Relaxed structures: PtTe2 on In2Se3-tet

In the stack, the two sheets are strained by up to about 3% to share a cell.

The stack (In14Pt7Se21Te14), relaxed in r2SCAN+rVV10:
56
Lattice="10.575 0 0 -5.2875 9.1582 0 0 0 27.1672" pbc="T T F"
Se -0.001 0 6.981
Se 6.797 1.308 6.982
Se 3.021 2.617 6.982
Se -0.756 3.924 6.982
Se 6.043 5.233 6.981
Se 2.266 6.542 6.982
Se -1.511 7.85 6.982
In 2.265 0.436 8.311
In 9.064 1.743 8.311
In 5.287 3.053 8.309
In 1.51 4.361 8.311
In -2.267 5.67 8.311
In 4.532 6.978 8.311
In 0.755 8.286 8.311
Se 4.532 0.871 9.999
Se 0.757 2.178 9.996
Se 7.552 3.488 9.999
Se 3.777 4.798 9.997
Se -0.002 6.105 9.993
Se -3.779 7.413 9.997
Se 3.022 8.725 9.997
In 4.534 0.872 12.506
In 0.759 2.175 12.502
In 7.548 3.487 12.505
In 3.78 4.796 12.503
In -0.004 6.107 12.499
In -3.781 7.412 12.504
In 3.022 8.729 12.504
Se 0.001 0 13.775
Se 6.796 1.308 13.777
Se 3.026 2.621 13.767
Se -0.75 3.918 13.752
Se 6.042 5.233 13.775
Se 2.262 6.55 13.752
Se -1.52 7.845 13.764
Te 8.624 0.604 17.37
Te 1.811 1.908 17.376
Te 5.596 3.223 17.366
Te -1.206 4.541 17.39
Te 2.582 5.831 17.39
Te 6.355 7.153 17.37
Te -0.437 8.46 17.379
Pt 0.309 0.169 18.763
Pt 4.087 1.48 18.758
Pt 7.862 2.786 18.759
Pt 1.065 4.093 18.766
Pt 4.847 5.402 18.762
Pt -1.956 6.716 18.765
Pt 1.824 8.02 18.763
Te 6.351 1.042 20.145
Te 3.334 3.659 20.148
Te 7.112 4.967 20.149
Te -0.449 2.347 20.151
Te 0.311 6.277 20.151
Te 4.09 7.581 20.153
Te -2.712 8.898 20.153
